Relaxed structures from a DFT study of these cases:
- the reaction Ga* + CH3CN(g) → Ga(CH3CN)* at a top Ga atom (originally bonded to 3 F and 2 O) on fluorinated β-Ga2O3(010), with 11.6 F per nm²
- the reaction Ga(CH3CN)* + 3 F* → Ga vacancy + GaF3(CH3CN)(g) at a top Ga atom (originally bonded to 3 F and 2 O) on fluorinated β-Ga2O3(010), with 11.6 F per nm²
- the reaction Ga* + 3 F* → Ga vacancy + GaF3(g) at a top Ga atom (originally bonded to 3 F and 2 O) on fluorinated β-Ga2O3(010), with 11.6 F per nm²
- the reaction Ga* + 3 F* + CH3CN(g) → Ga vacancy + GaF3(CH3CN)(g) at a top Ga atom (originally bonded to 3 F and 2 O) on fluorinated β-Ga2O3(010), with 11.6 F per nm²
- the vacancy left by removing a top Ga atom (originally bonded to 3 F and 2 O) and 3 F on fluorinated β-Ga2O3(010), with 11.6 F per nm²
- a top Ga atom (originally bonded to 3 F and 2 O) carrying 1 CH3CN on fluorinated β-Ga2O3(010), with 11.6 F per nm²

They can include metastable forms and reference structures, such as a clean host or a free molecule. Learned potentials proposed many of the starting structures, and made any amorphous part.

A slab (2 C, 32 F, 48 Ga, 3 H, 1 N and 56 O atoms), relaxed in r2SCAN+rVV10 with the first 48 atoms held:
142
Lattice="11.595 0 0 -2.9132 11.8541 0 0 0 30" pbc="T T F"
F 0.421 1.846 6.002
F 6.207 1.847 6.006
F 2.45 10.017 6.001
F 8.243 10.016 6
F 1.438 5.93 6.186
F 7.235 5.929 6.186
F 4.337 5.929 6.371
F 10.134 5.93 6.371
Ga 0.072 5.023 7.224
Ga 5.868 5.022 7.224
Ga 2.802 6.839 7.224
Ga 8.6 6.838 7.224
F 1.545 0.019 7.572
F 7.342 0.02 7.572
Ga 1.18 1.976 7.566
Ga 6.975 1.976 7.567
O 1.456 3.825 7.609
F 4.438 3.794 7.647
O 7.253 3.825 7.608
F 10.237 3.793 7.646
O 1.418 8.035 7.608
O 7.216 8.034 7.609
F -1.565 8.067 7.646
F 4.232 8.066 7.645
Ga 1.692 9.885 7.566
Ga 7.489 9.884 7.566
F 1.327 11.842 7.574
F 7.126 11.844 7.573
O 0.003 5.939 8.832
O 2.871 5.923 8.832
O 5.801 5.938 8.832
O 8.669 5.922 8.832
O 2.711 2.022 8.922
O 8.508 2.022 8.923
Ga 2.882 4.02 8.894
Ga 8.68 4.019 8.893
Ga -0.009 7.841 8.893
Ga 5.79 7.84 8.894
O 0.161 9.838 8.921
O 5.959 9.839 8.92
Ga 4.268 1.071 9.055
Ga 10.066 1.071 9.054
O 0.104 1.823 9.086
O 5.9 1.823 9.087
O 2.77 10.037 9.085
O 8.567 10.038 9.085
Ga -1.396 10.79 9.053
Ga 4.402 10.79 9.053
Ga 5.764 4.841 10.314
Ga -0.035 4.851 10.323
Ga 2.906 7.019 10.313
Ga 8.713 7.011 10.319
O 4.155 3.969 10.377
O 9.956 3.969 10.381
O -1.281 7.897 10.374
O 4.513 7.895 10.373
O 1.538 3.85 10.471
O 7.335 3.843 10.47
O 1.337 8.024 10.469
O 7.135 8.004 10.464
O 4.264 0.081 10.615
O 10.067 0.056 10.585
Ga 1.343 1.86 10.565
Ga 7.133 1.853 10.562
Ga 1.526 10.022 10.567
Ga 7.33 9.999 10.557
O -1.397 11.804 10.584
O 4.415 11.797 10.583
Ga 2.98 4.083 11.891
Ga 8.782 4.069 11.899
O 0.05 5.879 11.86
O 5.858 5.859 11.857
O 2.806 5.999 11.852
O 8.608 5.981 11.854
Ga -0.102 7.804 11.893
Ga 5.694 7.772 11.884
O 2.791 2.088 12
O 8.593 2.084 11.976
O 0.087 9.8 11.987
O 5.887 9.762 11.977
Ga 10.162 1.079 12.124
O 5.97 1.945 12.082
O 0.166 1.973 12.084
O 2.69 9.927 12.088
O 8.508 9.878 12.069
Ga -1.493 10.781 12.123
Ga 4.316 10.766 12.118
Ga 4.36 1.071 12.199
O 4.19 4.128 13.397
O 9.987 4.137 13.426
Ga 5.835 4.843 13.383
Ga 0.027 4.881 13.396
Ga 2.809 7.044 13.363
Ga 8.624 6.996 13.38
O 4.47 7.726 13.369
O -1.347 7.755 13.362
O 1.583 3.933 13.519
O 7.397 3.905 13.516
O 7.06 7.93 13.518
O 1.241 7.964 13.505
Ga 7.234 9.931 13.546
O 1.457 0.014 13.611
Ga 1.45 1.917 13.563
Ga 7.255 1.874 13.55
Ga 1.437 9.989 13.596
O 4.396 11.833 13.607
O 7.239 11.83 13.601
O 4.336 0.043 13.75
F 3.007 9.648 14.75
F 5.748 2.124 14.766
O 8.705 2.092 14.807
F -0.108 2.155 14.83
F 2.738 5.982 14.841
O 0.001 9.749 14.848
F 8.785 9.7 14.8
O 2.837 2.152 14.863
Ga 3.047 4.006 14.875
Ga 8.828 3.961 14.891
F 0.065 5.937 14.897
F 5.899 5.897 14.886
F 8.603 5.953 14.877
Ga -0.269 7.908 14.877
Ga 5.557 7.869 14.878
O 5.833 9.716 14.853
Ga 10.078 0.892 15.204
Ga -1.393 10.941 15.213
Ga 4.467 10.908 15.217
Ga 4.232 0.992 15.398
F 3.089 11.717 16.115
F 8.677 11.846 16.071
F -0.127 11.837 16.286
F 5.879 11.837 16.261
F 3.566 4.32 16.522
F 4.923 7.698 16.499
F -0.981 7.759 16.467
F 8.897 4.107 16.639
N 4.682 1.802 17.148
C 5.228 2.652 17.694
H 6.947 3.777 17.938
H 5.396 4.657 18.085
C 5.924 3.732 18.327
H 5.95 3.585 19.407

A slab (2 C, 32 F, 48 Ga, 3 H, 1 N and 56 O atoms), relaxed in r2SCAN+rVV10 with the first 48 atoms held:
142
Lattice="11.595 0 0 -2.9132 11.8541 0 0 0 30" pbc="T T F"
F 0.421 1.846 6.002
F 6.207 1.847 6.006
F 2.45 10.017 6.001
F 8.243 10.016 6
F 1.438 5.93 6.186
F 7.235 5.929 6.186
F 4.337 5.929 6.371
F 10.134 5.93 6.371
Ga 0.072 5.023 7.224
Ga 5.868 5.022 7.224
Ga 2.802 6.839 7.224
Ga 8.6 6.838 7.224
F 1.545 0.019 7.572
F 7.342 0.02 7.572
Ga 1.18 1.976 7.566
Ga 6.975 1.976 7.567
O 1.456 3.825 7.609
F 4.438 3.794 7.647
O 7.253 3.825 7.608
F 10.237 3.793 7.646
O 1.418 8.035 7.608
O 7.216 8.034 7.609
F -1.565 8.067 7.646
F 4.232 8.066 7.645
Ga 1.692 9.885 7.566
Ga 7.489 9.884 7.566
F 1.327 11.842 7.574
F 7.126 11.844 7.573
O 0.003 5.939 8.832
O 2.871 5.923 8.832
O 5.801 5.938 8.832
O 8.669 5.922 8.832
O 2.711 2.022 8.922
O 8.508 2.022 8.923
Ga 2.882 4.02 8.894
Ga 8.68 4.019 8.893
Ga -0.009 7.841 8.893
Ga 5.79 7.84 8.894
O 0.161 9.838 8.921
O 5.959 9.839 8.92
Ga 4.268 1.071 9.055
Ga 10.066 1.071 9.054
O 0.104 1.823 9.086
O 5.9 1.823 9.087
O 2.77 10.037 9.085
O 8.567 10.038 9.085
Ga -1.396 10.79 9.053
Ga 4.402 10.79 9.053
Ga 5.764 4.841 10.314
Ga -0.035 4.851 10.323
Ga 2.906 7.019 10.313
Ga 8.713 7.011 10.319
O 4.155 3.969 10.377
O 9.957 3.969 10.381
O -1.281 7.897 10.374
O 4.513 7.895 10.373
O 1.538 3.85 10.471
O 7.335 3.843 10.47
O 1.337 8.023 10.469
O 7.135 8.004 10.464
O 4.263 0.081 10.615
O 10.067 0.057 10.585
Ga 1.342 1.86 10.565
Ga 7.133 1.853 10.562
Ga 1.526 10.022 10.567
Ga 7.331 9.999 10.557
O -1.397 11.805 10.583
O 4.415 11.797 10.583
Ga 2.98 4.083 11.89
Ga 8.783 4.069 11.899
O 0.05 5.878 11.861
O 5.859 5.859 11.857
O 2.806 5.998 11.852
O 8.608 5.981 11.854
Ga -0.102 7.804 11.893
Ga 5.694 7.773 11.883
O 2.791 2.088 12.001
O 8.593 2.084 11.976
O 0.087 9.8 11.987
O 5.887 9.763 11.977
Ga 10.163 1.079 12.124
O 5.971 1.943 12.083
O 0.166 1.974 12.084
O 2.69 9.928 12.088
O 8.509 9.879 12.068
Ga -1.492 10.781 12.123
Ga 4.316 10.767 12.118
Ga 4.36 1.071 12.199
O 4.193 4.126 13.394
O 9.986 4.137 13.427
Ga 5.836 4.845 13.383
Ga 0.027 4.88 13.396
Ga 2.808 7.043 13.364
Ga 8.624 6.996 13.38
O 4.468 7.726 13.367
O -1.347 7.754 13.362
O 1.584 3.933 13.518
O 7.396 3.905 13.517
O 7.06 7.93 13.515
O 1.241 7.962 13.506
Ga 7.235 9.93 13.545
O 1.458 0.015 13.611
Ga 1.449 1.919 13.563
Ga 7.255 1.872 13.552
Ga 1.438 9.988 13.597
O 4.397 11.832 13.609
O 7.24 11.829 13.601
O 4.336 0.043 13.751
F 3.007 9.648 14.748
F 5.747 2.121 14.77
O 8.705 2.092 14.807
F -0.108 2.156 14.831
F 2.736 5.979 14.843
O 0.001 9.749 14.847
F 8.786 9.7 14.798
O 2.834 2.155 14.867
Ga 3.055 4.007 14.875
Ga 8.824 3.961 14.891
F 0.064 5.937 14.898
F 5.9 5.901 14.885
F 8.604 5.955 14.877
Ga -0.268 7.908 14.877
Ga 5.554 7.87 14.877
O 5.836 9.715 14.853
Ga 10.078 0.892 15.203
Ga -1.394 10.941 15.212
Ga 4.47 10.905 15.219
Ga 4.227 0.993 15.397
F 3.1 11.712 16.123
F 8.679 11.845 16.07
F -0.129 11.835 16.286
F 5.885 11.836 16.262
F 3.615 4.319 16.509
F 4.899 7.704 16.49
F -0.977 7.758 16.469
F 8.88 4.109 16.639
N 4.681 1.786 17.151
C 5.231 2.624 17.71
H 6.934 3.774 17.935
H 5.375 4.611 18.195
C 5.93 3.687 18.368
H 6.007 3.485 19.437

A slab (2 C, 32 F, 48 Ga, 3 H, 1 N and 56 O atoms), relaxed in r2SCAN+rVV10 with the first 48 atoms held:
142
Lattice="11.595 0 0 -2.9132 11.8541 0 0 0 30" pbc="T T F"
F 0.421 1.846 6.002
F 6.207 1.847 6.006
F 2.45 10.017 6.001
F 8.243 10.016 6
F 1.438 5.93 6.186
F 7.235 5.929 6.186
F 4.337 5.929 6.371
F 10.134 5.93 6.371
Ga 0.072 5.023 7.224
Ga 5.868 5.022 7.224
Ga 2.802 6.839 7.224
Ga 8.6 6.838 7.224
F 1.545 0.019 7.572
F 7.342 0.02 7.572
Ga 1.18 1.976 7.566
Ga 6.975 1.976 7.567
O 1.456 3.825 7.609
F 4.438 3.794 7.647
O 7.253 3.825 7.608
F 10.237 3.793 7.646
O 1.418 8.035 7.608
O 7.216 8.034 7.609
F -1.565 8.067 7.646
F 4.232 8.066 7.645
Ga 1.692 9.885 7.566
Ga 7.489 9.884 7.566
F 1.327 11.842 7.574
F 7.126 11.844 7.573
O 0.003 5.939 8.832
O 2.871 5.923 8.832
O 5.801 5.938 8.832
O 8.669 5.922 8.832
O 2.711 2.022 8.922
O 8.508 2.022 8.923
Ga 2.882 4.02 8.894
Ga 8.68 4.019 8.893
Ga -0.009 7.841 8.893
Ga 5.79 7.84 8.894
O 0.161 9.838 8.921
O 5.959 9.839 8.92
Ga 4.268 1.071 9.055
Ga 10.066 1.071 9.054
O 0.104 1.823 9.086
O 5.9 1.823 9.087
O 2.77 10.037 9.085
O 8.567 10.038 9.085
Ga -1.396 10.79 9.053
Ga 4.402 10.79 9.053
Ga -0.034 4.849 10.32
Ga 5.764 4.844 10.317
Ga 2.905 7.019 10.313
Ga 8.712 7.011 10.321
O 4.157 3.969 10.377
O 9.956 3.968 10.374
O -1.283 7.899 10.374
O 4.514 7.893 10.374
O 1.54 3.849 10.471
O 7.334 3.842 10.47
O 1.338 8.025 10.469
O 7.134 8.005 10.466
O 4.266 0.08 10.614
O 10.066 0.056 10.586
Ga 1.344 1.859 10.564
Ga 7.131 1.852 10.566
Ga 1.528 10.021 10.567
Ga 7.33 9.999 10.558
O -1.395 11.804 10.582
O 4.412 11.796 10.585
Ga 2.986 4.08 11.892
Ga 8.781 4.067 11.89
O 0.059 5.885 11.851
O 5.86 5.858 11.863
O 2.811 5.996 11.851
O 8.606 5.98 11.855
Ga -0.106 7.805 11.893
Ga 5.694 7.772 11.885
O 2.793 2.086 11.999
O 8.591 2.081 11.979
O 0.084 9.797 11.987
O 5.886 9.764 11.98
Ga 10.163 1.079 12.125
O 5.969 1.95 12.09
O 0.17 1.966 12.08
O 2.69 9.928 12.09
O 8.505 9.882 12.072
Ga -1.494 10.781 12.121
Ga 4.315 10.771 12.123
Ga 4.361 1.07 12.197
O 4.201 4.124 13.398
O 10.015 4.121 13.377
Ga 5.85 4.837 13.389
Ga 0.043 4.887 13.384
Ga 2.81 7.044 13.36
Ga 8.617 6.984 13.39
O -1.353 7.743 13.366
O 4.466 7.734 13.367
O 1.593 3.931 13.512
O 7.415 3.904 13.525
O 7.06 7.929 13.525
O 1.241 7.962 13.504
Ga 7.23 9.935 13.548
O 1.455 0.011 13.61
Ga 1.449 1.913 13.561
Ga 7.25 1.886 13.563
Ga 1.434 9.985 13.595
O 4.388 11.842 13.612
O 7.23 11.836 13.608
O 4.335 0.039 13.746
F 5.738 2.129 14.796
O 8.687 2.095 14.831
F -0.111 2.151 14.814
F 2.748 5.979 14.838
O -0.005 9.744 14.843
F 3.003 9.654 14.757
F 8.777 9.7 14.805
O 2.839 2.149 14.863
Ga 8.923 3.947 14.878
Ga 3.052 4.002 14.869
F 0.073 5.939 14.886
F 5.887 5.901 14.886
F 8.584 5.92 14.881
Ga -0.27 7.903 14.877
Ga 5.551 7.873 14.878
O 5.826 9.72 14.852
Ga 10.072 0.899 15.214
Ga -1.401 10.936 15.21
Ga 4.46 10.914 15.219
Ga 4.236 0.984 15.391
F 3.078 11.727 16.118
F 8.67 11.848 16.073
F -0.143 11.829 16.282
F 5.871 11.836 16.267
F 9.504 4.097 16.522
F 3.533 4.32 16.532
F 4.922 7.707 16.502
F -0.98 7.757 16.468
N 4.563 1.754 17.185
C 4.747 2.608 17.927
H 5.532 4.464 18.329
C 4.99 3.675 18.852
H 4.034 4.08 19.182
H 5.572 3.315 19.701

A slab (2 C, 32 F, 48 Ga, 3 H, 1 N and 56 O atoms), relaxed in r2SCAN+rVV10 with the first 48 atoms held:
142
Lattice="11.595 0 0 -2.9132 11.8541 0 0 0 30" pbc="T T F"
F 0.421 1.846 6.002
F 6.207 1.847 6.006
F 2.45 10.017 6.001
F 8.243 10.016 6
F 1.438 5.93 6.186
F 7.235 5.929 6.186
F 4.337 5.929 6.371
F 10.134 5.93 6.371
Ga 0.072 5.023 7.224
Ga 5.868 5.022 7.224
Ga 2.802 6.839 7.224
Ga 8.6 6.838 7.224
F 1.545 0.019 7.572
F 7.342 0.02 7.572
Ga 1.18 1.976 7.566
Ga 6.975 1.976 7.567
O 1.456 3.825 7.609
F 4.438 3.794 7.647
O 7.253 3.825 7.608
F 10.237 3.793 7.646
O 1.418 8.035 7.608
O 7.216 8.034 7.609
F -1.565 8.067 7.646
F 4.232 8.066 7.645
Ga 1.692 9.885 7.566
Ga 7.489 9.884 7.566
F 1.327 11.842 7.574
F 7.126 11.844 7.573
O 0.003 5.939 8.832
O 2.871 5.923 8.832
O 5.801 5.938 8.832
O 8.669 5.922 8.832
O 2.711 2.022 8.922
O 8.508 2.022 8.923
Ga 2.882 4.02 8.894
Ga 8.68 4.019 8.893
Ga -0.009 7.841 8.893
Ga 5.79 7.84 8.894
O 0.161 9.838 8.921
O 5.959 9.839 8.92
Ga 4.268 1.071 9.055
Ga 10.066 1.071 9.054
O 0.104 1.823 9.086
O 5.9 1.823 9.087
O 2.77 10.037 9.085
O 8.567 10.038 9.085
Ga -1.396 10.79 9.053
Ga 4.402 10.79 9.053
Ga -0.034 4.849 10.32
Ga 5.764 4.844 10.317
Ga 2.905 7.018 10.313
Ga 8.712 7.01 10.321
O 4.157 3.968 10.377
O 9.956 3.968 10.374
O -1.283 7.898 10.374
O 4.514 7.893 10.374
O 1.54 3.849 10.471
O 7.334 3.842 10.47
O 1.338 8.024 10.469
O 7.134 8.005 10.466
O 4.265 0.08 10.614
O 10.066 0.057 10.586
Ga 1.344 1.86 10.563
Ga 7.131 1.852 10.566
Ga 1.527 10.021 10.566
Ga 7.33 9.999 10.557
O -1.395 11.804 10.582
O 4.412 11.797 10.585
Ga 2.986 4.08 11.892
Ga 8.781 4.067 11.89
O 0.058 5.884 11.851
O 5.86 5.858 11.863
O 2.811 5.996 11.852
O 8.606 5.98 11.856
Ga -0.106 7.804 11.893
Ga 5.694 7.772 11.885
O 2.793 2.086 11.999
O 8.59 2.082 11.979
O 0.084 9.796 11.986
O 5.886 9.764 11.979
Ga 10.162 1.079 12.125
O 5.968 1.949 12.091
O 0.169 1.967 12.08
O 2.69 9.928 12.089
O 8.505 9.882 12.071
Ga -1.494 10.781 12.12
Ga 4.315 10.771 12.122
Ga 4.36 1.07 12.196
O 4.202 4.123 13.398
O 10.013 4.122 13.379
Ga 5.849 4.84 13.39
Ga 0.042 4.885 13.385
Ga 2.809 7.042 13.361
Ga 8.617 6.984 13.391
O -1.352 7.741 13.367
O 4.465 7.735 13.365
O 1.594 3.932 13.513
O 7.413 3.904 13.528
O 7.059 7.93 13.523
O 1.241 7.961 13.504
Ga 7.229 9.935 13.547
O 1.454 0.011 13.61
Ga 1.448 1.914 13.561
Ga 7.249 1.886 13.564
Ga 1.434 9.983 13.594
O 4.387 11.841 13.612
O 7.23 11.836 13.607
O 4.335 0.038 13.744
F 5.738 2.126 14.8
O 8.687 2.095 14.831
F -0.11 2.151 14.816
F 2.75 5.978 14.841
O -0.004 9.744 14.842
F 3.002 9.654 14.756
F 8.777 9.698 14.806
O 2.837 2.148 14.861
Ga 8.918 3.947 14.879
Ga 3.054 4.001 14.87
F 0.074 5.938 14.887
F 5.886 5.906 14.886
F 8.58 5.921 14.883
Ga -0.268 7.902 14.877
Ga 5.548 7.875 14.877
O 5.827 9.721 14.851
Ga 10.072 0.898 15.214
Ga -1.402 10.934 15.208
Ga 4.461 10.913 15.219
Ga 4.232 0.983 15.387
F 3.08 11.724 16.12
F 8.666 11.847 16.072
F -0.145 11.826 16.281
F 5.87 11.835 16.267
F 9.482 4.097 16.528
F 3.544 4.309 16.532
F 4.903 7.717 16.496
F -0.976 7.757 16.47
N 4.56 1.74 17.185
C 4.762 2.555 17.964
H 5.967 4.067 18.691
C 5.022 3.578 18.933
H 4.218 4.313 18.875
H 5.078 3.143 19.931

A molecule (2 C, 3 F, 1 Ga, 3 H and 1 N atoms), relaxed in r2SCAN+rVV10:
10
pbc="F F F"
Ga -1.563 0.815 -1.599
F -0.514 1.777 -2.606
F -2.135 -0.684 -2.278
F -2.675 1.682 -0.575
N -0.233 0.124 -0.224
C 0.522 -0.27 0.542
C 1.469 -0.766 1.502
H 2.447 -0.322 1.314
H 1.542 -1.851 1.416
H 1.141 -0.505 2.508
